Relaxed structures: P-3m1 SrMg2As2(10-11) on P-421m BaS3(101)

3 cells of SrMg2As2(10-11) on 2 of BaS3(101), with [01-1-1] along [1-1-1]; the film is strained by +4.0% and −3.4% in the plane and −0.1% along its normal. The learned potential PET-MAD placed the film on the substrate, for up to three pairs of terminations. DFT then relaxed up to 6 Å on each side of the interface, with the rest of the substrate held and the rest of the film rigid, and the same atoms of each slab alone.

The interface (36 As, 24 Ba, 36 Mg, 72 S and 18 Sr atoms), relaxed in r2SCAN+rVV10:
186
Lattice="6.8689 8.0323 0 -6.8689 8.0323 0 0 0 56" pbc="T T F"
S -2.24 10.585 7.597
S 4.629 10.585 7.597
Ba -3.426 7.825 8.431
Ba 3.442 7.825 8.431
S 2.286 4.747 8.864
S 0.056 7.42 8.897
S 2.286 12.78 8.864
S 0.056 15.452 8.897
S -1.211 5.816 9.175
S -3.368 11.126 9.243
S 3.501 11.126 9.243
S -1.211 13.848 9.175
Ba -0.059 2.901 9.924
Ba -0.059 10.933 9.924
S -5.677 7.954 10.558
S 1.192 7.954 10.558
S -2.197 8.586 11.25
S 4.672 8.586 11.25
Ba -3.446 5.653 11.776
Ba 3.422 5.653 11.776
S 2.189 2.691 12.484
S -0.009 5.264 12.51
S 2.189 10.723 12.484
S -0.009 13.297 12.51
S -1.231 3.615 12.835
S -3.458 9.079 12.826
S 3.411 9.079 12.826
S -1.231 11.647 12.835
Ba 0 0.601 13.554
Ba 0 8.634 13.554
S 1.231 5.72 14.111
S 1.231 13.752 14.111
S -2.204 6.453 14.778
S 4.665 6.453 14.778
Ba -3.434 11.571 15.335
Ba 3.434 11.571 15.335
S 0 3.091 16.073
S -4.665 8.558 16.054
S 2.204 8.558 16.054
S 0 11.123 16.073
S -1.231 1.456 16.395
S -3.434 6.923 16.376
S 3.434 6.923 16.376
S -1.231 9.488 16.395
Ba 0 6.475 17.115
Ba 0 14.508 17.115
S 1.231 3.561 17.672
S 1.231 11.593 17.672
S -2.204 4.294 18.339
S -2.204 12.327 18.339
Ba -3.434 9.412 18.895
Ba 3.434 9.412 18.895
S 0 0.932 19.634
S -4.665 6.399 19.615
S 2.204 6.399 19.615
S 0 8.964 19.634
S -3.434 4.765 19.937
S 3.434 4.765 19.937
S -1.231 7.33 19.956
S 5.638 7.33 19.956
Ba 0 4.317 20.676
Ba 0 12.349 20.676
S -5.638 9.435 21.232
S 1.231 9.435 21.232
S -2.204 10.168 21.9
S 4.665 10.168 21.9
Ba -3.434 7.254 22.456
Ba 3.434 7.254 22.456
S -0.017 6.817 23.111
S 2.17 4.207 23.153
S 2.214 12.261 23.247
S -0.009 14.84 23.224
S -1.273 5.194 23.328
S -3.463 10.605 23.485
S 3.438 10.605 23.518
S -1.245 13.188 23.511
Ba -0.057 2.199 24.283
Ba 0.006 10.192 24.301
S 1.262 7.199 24.726
S -5.63 7.284 24.827
S -2.079 7.93 25.494
S 4.572 7.857 25.519
Ba 3.31 4.835 25.982
Ba -3.179 4.935 26.002
S -0.035 4.63 26.456
S -0.114 12.728 26.726
S 2.24 10.077 26.886
S 3.454 8.426 27.178
S -4.436 9.862 27.202
S -1.199 11.018 27.244
S -1.044 2.97 27.273
S -3.123 8.234 27.263
Ba 0.324 7.752 27.679
Ba 6.779 7.992 27.702
S 1.41 13.175 28.137
S 2.448 5.019 28.955
Mg -2.884 11.092 29.386
Mg -1.179 3.189 29.752
Mg 1.256 11.292 29.866
As -3.301 4.471 30.634
As 0.922 4.588 30.606
As -0.98 12.524 30.71
Sr 3.649 6.661 30.936
As 1.207 8.85 30.94
Sr -5.559 6.604 30.979
As 5.885 8.875 30.968
As -3.331 8.988 31.012
Sr -1.246 6.759 31.07
Mg 1.299 2.136 31.715
Mg 3.53 10.098 31.776
Mg -1.044 10.179 31.849
Mg -3.314 4.853 33.275
Mg 1.309 4.954 33.294
Mg -1.01 12.91 33.283
As -1.025 6.148 34.017
As 3.57 6.169 34.013
As 1.288 14.188 34.026
Sr -3.328 8.407 34.215
Sr 1.263 8.39 34.196
Sr 5.87 8.386 34.189
As 1.263 2.572 34.437
As 3.56 10.54 34.474
As -1.015 10.558 34.528
Mg -1.017 3.786 35.227
Mg -3.307 11.819 35.227
Mg 1.272 11.819 35.227
Mg -5.596 6.596 36.635
Mg -1.017 6.596 36.635
Mg 3.562 6.596 36.635
As -3.307 7.848 37.377
As 1.272 7.848 37.377
As 5.851 7.848 37.377
Sr 1.272 2.017 37.621
Sr -1.018 10.049 37.621
Sr 3.562 10.049 37.621
As -1.017 4.223 37.869
As 3.562 4.223 37.869
As 1.273 12.255 37.869
Mg -3.307 5.475 38.612
Mg 1.272 5.475 38.612
Mg -1.017 13.507 38.612
Mg -3.306 8.285 40.02
Mg 1.273 8.285 40.02
Mg 5.852 8.285 40.02
As 1.272 1.504 40.762
As -1.017 9.536 40.762
As 3.562 9.536 40.762
Sr -1.018 3.706 41.006
Sr -3.307 11.738 41.006
Sr 1.272 11.738 41.006
As -3.307 5.911 41.254
As 1.273 5.911 41.254
As -1.017 13.944 41.254
Mg -5.596 7.164 41.997
Mg -1.017 7.164 41.997
Mg 3.562 7.164 41.997
Mg 1.273 1.941 43.405
Mg -1.017 9.973 43.405
Mg 3.562 9.973 43.405
As -1.017 3.194 44.1
As -3.307 11.227 44.1
As 1.272 11.226 44.1
Sr -3.306 5.4 44.374
Sr 1.273 5.4 44.374
Sr -1.017 13.432 44.374
As -5.597 7.617 44.668
As -1.017 7.617 44.668
As 3.562 7.617 44.668
Mg -3.306 8.885 45.394
Mg 1.274 8.885 45.394
Mg 5.853 8.885 45.394
Mg -1.012 3.711 46.707
Mg -3.302 11.743 46.707
Mg 1.277 11.743 46.707
As -3.304 4.927 47.505
As 1.276 4.927 47.505
As -1.014 12.959 47.505
Sr -5.592 7.067 47.784
Sr -1.013 7.067 47.784
Sr 3.566 7.067 47.784
As -1.012 1.291 48.054
As -3.302 9.323 48.054
As 1.277 9.323 48.054
Mg 1.277 2.541 48.413
Mg -1.012 10.573 48.413
Mg 3.567 10.573 48.413

The strained slab of P-3m1 SrMg2As2(10-11) alone (36 As, 36 Mg and 18 Sr atoms), relaxed in r2SCAN+rVV10:
90
Lattice="6.8689 8.0323 0 -6.8689 8.0323 0 0 0 32" pbc="T T F"
Mg -1.006 3.17 6.9
Mg -3.295 11.203 6.9
Mg 1.284 11.203 6.9
As -3.295 4.421 7.265
As 1.284 4.421 7.265
As -1.005 12.453 7.265
Sr -5.587 6.674 7.534
Sr -1.007 6.674 7.534
Sr 3.572 6.674 7.534
As -3.296 8.814 7.813
As 1.283 8.814 7.813
As 5.862 8.814 7.813
Mg 1.284 1.999 8.609
Mg -1.005 10.031 8.609
Mg 3.574 10.031 8.609
Mg -3.293 4.852 9.925
Mg 1.286 4.852 9.925
Mg -1.004 12.885 9.925
As -1.006 6.12 10.652
As 3.574 6.12 10.652
As 1.284 14.153 10.652
Sr -3.296 8.335 10.942
Sr 1.284 8.335 10.942
Sr 5.863 8.335 10.942
As 1.285 2.51 11.217
As -1.005 10.542 11.217
As 3.574 10.542 11.217
Mg -1.003 3.762 11.913
Mg -3.293 11.794 11.913
Mg 1.286 11.794 11.913
Mg -5.582 6.572 13.322
Mg -1.003 6.572 13.322
Mg 3.576 6.572 13.322
As -3.293 7.823 14.064
As 1.286 7.823 14.064
As 5.865 7.823 14.064
Sr 1.286 1.992 14.308
Sr -1.004 10.025 14.308
Sr 3.575 10.025 14.308
As -1.003 4.198 14.556
As 3.576 4.198 14.556
As 1.286 12.23 14.556
Mg -3.293 5.451 15.298
Mg 1.286 5.451 15.298
Mg -1.003 13.483 15.298
Mg -3.293 8.26 16.707
Mg 1.287 8.26 16.707
Mg 5.866 8.26 16.707
As -5.583 9.512 17.449
As -1.004 9.512 17.449
As 3.576 9.512 17.449
Sr -1.004 3.681 17.693
Sr -3.293 11.713 17.693
Sr 1.286 11.713 17.693
As -3.293 5.887 17.941
As 1.286 5.887 17.941
As -1.003 13.919 17.941
Mg -5.583 7.139 18.683
Mg -1.003 7.139 18.683
Mg 3.576 7.139 18.683
Mg 1.287 1.917 20.092
Mg -1.003 9.949 20.092
Mg 3.576 9.949 20.092
As -1.003 3.17 20.787
As -3.293 11.202 20.787
As 1.286 11.202 20.787
Sr -3.292 5.375 21.06
Sr 1.287 5.375 21.06
Sr -1.003 13.408 21.06
As -5.583 7.593 21.354
As -1.004 7.593 21.354
As 3.576 7.592 21.354
Mg -3.292 8.86 22.081
Mg 1.287 8.86 22.081
Mg 5.867 8.86 22.081
Mg -0.999 3.686 23.394
Mg -3.288 11.719 23.394
Mg 1.291 11.719 23.394
As -3.29 4.902 24.192
As 1.289 4.902 24.192
As -1 12.935 24.192
Sr -5.578 7.042 24.47
Sr -0.999 7.042 24.47
Sr 3.58 7.042 24.47
As -0.999 1.266 24.741
As -3.288 9.299 24.741
As 1.291 9.299 24.741
Mg 1.291 2.516 25.1
Mg -0.999 10.548 25.1
Mg 3.581 10.548 25.1
